Relaxed structures: Pnma Co2Si(001) on R-3m YOF(0001)

4 cells of Co2Si(001) on 6 of YOF(0001), with [010] along [1-210]; the film is strained by +3.5% and +2.5% in the plane and −1.9% along its normal. The learned potential PET-MAD placed the film on the substrate, for up to three pairs of terminations. DFT then relaxed up to 6 Å on each side of the interface, with the rest of the substrate held and the rest of the film rigid, and the same atoms of each slab alone.

The interface (64 Co, 36 F, 36 O, 32 Si and 36 Y atoms), relaxed in r2SCAN+rVV10:
204
Lattice="3.786 0 0 0 19.6728 0 0 0 46.08" pbc="T T F"
F 1.896 1.097 7.093
F 0.003 4.375 7.093
F 1.896 7.654 7.093
F 0.003 10.933 7.093
F 1.896 14.212 7.093
F 0.003 17.491 7.093
Y 0 2.186 8.156
Y 1.893 5.464 8.156
Y 0 8.743 8.156
Y 1.893 12.022 8.156
Y 0 15.301 8.156
Y 1.893 18.579 8.156
O 0.002 0 8.727
O 1.895 3.279 8.727
O 0.002 6.558 8.727
O 1.895 9.836 8.727
O 0.002 13.115 8.727
O 1.895 16.394 8.727
O 0.001 2.186 10.412
O 1.894 5.465 10.412
O 0.001 8.744 10.412
O 1.894 12.023 10.412
O 0.001 15.302 10.412
O 1.894 18.58 10.412
Y 3.785 0.001 10.974
Y 1.892 3.279 10.974
Y 3.785 6.558 10.974
Y 1.892 9.837 10.974
Y 3.785 13.116 10.974
Y 1.892 16.395 10.974
F 1.893 1.093 12.034
F 0 4.372 12.034
F 1.893 7.651 12.034
F 0 10.929 12.034
F 1.893 14.208 12.034
F 0 17.487 12.034
F 0 0 13.39
F 1.893 3.279 13.39
F 0 6.558 13.39
F 1.893 9.836 13.39
F 0 13.115 13.39
F 1.893 16.394 13.39
Y 1.893 1.093 14.436
Y 0 4.372 14.436
Y 1.893 7.651 14.436
Y 0 10.929 14.436
Y 1.893 14.208 14.436
Y 0 17.487 14.436
O 0 2.186 14.992
O 1.893 5.465 14.992
O 0 8.743 14.992
O 1.893 12.022 14.992
O 0 15.301 14.992
O 1.893 18.58 14.992
O 1.893 1.093 16.709
O 0 4.372 16.709
O 1.893 7.651 16.709
O 0 10.929 16.709
O 1.893 14.208 16.709
O 0 17.487 16.709
Y 0 2.186 17.265
Y 1.893 5.465 17.265
Y 0 8.743 17.265
Y 1.893 12.022 17.265
Y 0 15.301 17.265
Y 1.893 18.58 17.265
F 0 0 18.311
F 1.893 3.279 18.311
F 0 6.558 18.311
F 1.893 9.836 18.311
F 0 13.115 18.311
F 1.893 16.394 18.311
F 3.767 2.197 19.67
F 1.877 5.475 19.663
F 0.004 8.727 19.678
F 1.913 12.033 19.67
F 0.017 15.312 19.663
F 1.89 18.563 19.678
Y 1.861 3.296 20.695
Y 3.778 6.563 20.742
Y 1.917 9.82 20.713
Y 0.034 13.133 20.695
Y 1.903 16.4 20.742
Y 3.765 19.657 20.714
O 1.867 1.092 21.25
O 0.029 10.928 21.25
O 3.751 4.404 21.272
O 1.887 7.623 21.312
O 1.93 14.241 21.272
O 0.008 17.459 21.312
O 1.842 3.302 22.907
O 1.94 9.79 22.939
O 0.054 13.138 22.907
O 3.742 19.627 22.939
O 3.779 6.591 23.069
O 1.903 16.427 23.069
Y 1.852 1.121 23.486
Y 3.733 4.34 23.527
Y 0.044 10.957 23.485
Y 1.949 14.177 23.527
Y 1.896 7.676 23.588
Y 3.785 17.513 23.589
F 3.718 2.169 24.36
F 1.964 12.005 24.359
F 1.845 5.282 24.67
F 0.077 8.947 24.665
F 0.054 15.117 24.672
F 1.822 18.781 24.663
Co 1.02 4.752 26.639
Co 0.905 9.561 26.608
Co 0.892 14.589 26.638
Co 1.009 19.398 26.608
Si 1.045 2.126 26.887
Si 0.868 11.964 26.888
Si 0.938 7.052 26.961
Si 0.978 16.888 26.961
Co 2.958 3.359 27.598
Co 2.815 8.257 27.64
Co 2.742 13.195 27.598
Co 2.886 18.093 27.639
Co 2.943 0.94 27.908
Co 2.757 10.777 27.908
Co 2.885 5.861 27.983
Co 2.815 15.697 27.984
Si 0.996 4.639 28.826
Si 0.905 9.589 28.81
Si 0.919 14.475 28.827
Si 1.01 19.425 28.81
Co 1.017 2.315 29.12
Co 0.898 12.151 29.121
Co 0.966 7.264 29.162
Co 0.949 17.1 29.161
Co 2.881 4.015 29.961
Co 2.816 8.96 29.963
Co 2.821 13.851 29.961
Co 2.886 18.796 29.963
Si 2.895 1.689 30.193
Si 2.859 6.626 30.217
Si 2.806 11.525 30.193
Si 2.842 16.462 30.218
Co 0.986 0.536 31.009
Co 0.97 5.449 31.009
Co 0.93 10.372 31.01
Co 0.946 15.285 31.01
Co 0.96 3.002 31.463
Co 0.953 7.927 31.476
Co 0.957 12.839 31.463
Co 0.963 17.764 31.476
Si 2.851 4.173 32.243
Si 2.851 9.092 32.243
Si 2.851 14.01 32.243
Si 2.851 18.928 32.243
Co 2.851 1.565 32.478
Co 2.851 6.483 32.478
Co 2.851 11.401 32.478
Co 2.851 16.319 32.478
Co 0.958 4.79 33.395
Co 0.958 9.708 33.395
Co 0.958 14.626 33.395
Co 0.958 19.544 33.395
Si 0.958 2.179 33.628
Si 0.958 7.097 33.628
Si 0.958 12.015 33.628
Si 0.958 16.933 33.628
Co 2.851 3.331 34.395
Co 2.851 8.249 34.395
Co 2.851 13.168 34.395
Co 2.851 18.086 34.395
Co 2.85 0.871 34.841
Co 2.85 5.789 34.841
Co 2.85 10.707 34.841
Co 2.85 15.626 34.841
Si 0.957 4.679 35.669
Si 0.957 9.597 35.669
Si 0.957 14.515 35.669
Si 0.957 19.433 35.669
Co 0.957 2.361 35.905
Co 0.957 7.279 35.905
Co 0.957 12.198 35.905
Co 0.957 17.116 35.905
Co 2.85 4.033 36.737
Co 2.85 8.951 36.737
Co 2.85 13.87 36.737
Co 2.85 18.788 36.737
Si 2.851 1.678 36.952
Si 2.851 6.596 36.952
Si 2.851 11.514 36.952
Si 2.851 16.432 36.952
Co 0.955 0.55 37.884
Co 0.955 5.468 37.884
Co 0.955 10.386 37.884
Co 0.955 15.304 37.884
Co 0.958 3.066 38.257
Co 0.958 7.984 38.257
Co 0.958 12.902 38.257
Co 0.958 17.821 38.257
Si 2.849 4.384 38.973
Si 2.849 9.302 38.973
Si 2.849 14.221 38.973
Si 2.849 19.139 38.973
Co 2.851 1.838 39.087
Co 2.851 6.756 39.087
Co 2.851 11.675 39.087
Co 2.851 16.593 39.087

The strained slab of Pnma Co2Si(001) alone (64 Co and 32 Si atoms), relaxed in r2SCAN+rVV10:
96
Lattice="3.786 0 0 0 19.6728 0 0 0 25.6" pbc="T T F"
Co 0.969 4.649 6.592
Co 0.969 9.567 6.592
Co 0.969 14.485 6.592
Co 0.969 19.403 6.592
Si 0.969 2.118 6.733
Si 0.969 7.037 6.733
Si 0.969 11.955 6.733
Si 0.969 16.873 6.733
Co 2.862 3.367 7.478
Co 2.862 8.285 7.478
Co 2.862 13.203 7.478
Co 2.862 18.122 7.478
Co 2.862 0.971 7.801
Co 2.862 5.889 7.801
Co 2.862 10.808 7.801
Co 2.862 15.726 7.801
Si 0.969 4.71 8.741
Si 0.969 9.628 8.741
Si 0.969 14.546 8.741
Si 0.969 19.465 8.742
Co 0.969 2.361 8.988
Co 0.969 7.279 8.988
Co 0.969 12.197 8.988
Co 0.969 17.115 8.988
Co 2.862 4.044 9.828
Co 2.862 8.962 9.828
Co 2.862 13.88 9.828
Co 2.862 18.798 9.828
Si 2.862 1.719 10.056
Si 2.862 6.637 10.056
Si 2.862 11.555 10.056
Si 2.862 16.473 10.056
Co 0.969 0.574 10.89
Co 0.969 5.492 10.89
Co 0.969 10.411 10.89
Co 0.969 15.329 10.89
Co 0.969 3.038 11.329
Co 0.969 7.956 11.329
Co 0.969 12.874 11.329
Co 0.969 17.792 11.329
Si 2.863 4.208 12.107
Si 2.863 9.127 12.107
Si 2.863 14.045 12.107
Si 2.863 18.963 12.107
Co 2.862 1.6 12.342
Co 2.862 6.518 12.342
Co 2.862 11.436 12.342
Co 2.862 16.354 12.342
Co 0.969 4.825 13.259
Co 0.969 9.743 13.259
Co 0.969 14.661 13.259
Co 0.969 19.579 13.259
Si 0.969 2.214 13.492
Si 0.969 7.132 13.492
Si 0.969 12.05 13.492
Si 0.969 16.968 13.492
Co 2.862 3.366 14.259
Co 2.862 8.285 14.259
Co 2.862 13.203 14.259
Co 2.862 18.121 14.259
Co 2.862 0.906 14.705
Co 2.862 5.824 14.705
Co 2.862 10.742 14.705
Co 2.862 15.661 14.705
Si 0.969 4.714 15.533
Si 0.969 9.632 15.533
Si 0.969 14.55 15.533
Si 0.969 19.468 15.533
Co 0.968 2.396 15.769
Co 0.968 7.314 15.769
Co 0.968 12.233 15.769
Co 0.968 17.151 15.769
Co 2.861 4.068 16.601
Co 2.861 8.987 16.601
Co 2.861 13.905 16.601
Co 2.861 18.823 16.601
Si 2.862 1.713 16.816
Si 2.862 6.631 16.816
Si 2.862 11.549 16.816
Si 2.862 16.467 16.816
Co 0.967 0.585 17.748
Co 0.967 5.503 17.748
Co 0.967 10.421 17.748
Co 0.967 15.339 17.748
Co 0.969 3.101 18.121
Co 0.969 8.019 18.121
Co 0.969 12.938 18.121
Co 0.969 17.856 18.121
Si 2.861 4.419 18.837
Si 2.861 9.338 18.837
Si 2.861 14.256 18.837
Si 2.861 19.174 18.837
Co 2.862 1.873 18.951
Co 2.862 6.792 18.951
Co 2.862 11.71 18.951
Co 2.862 16.628 18.951
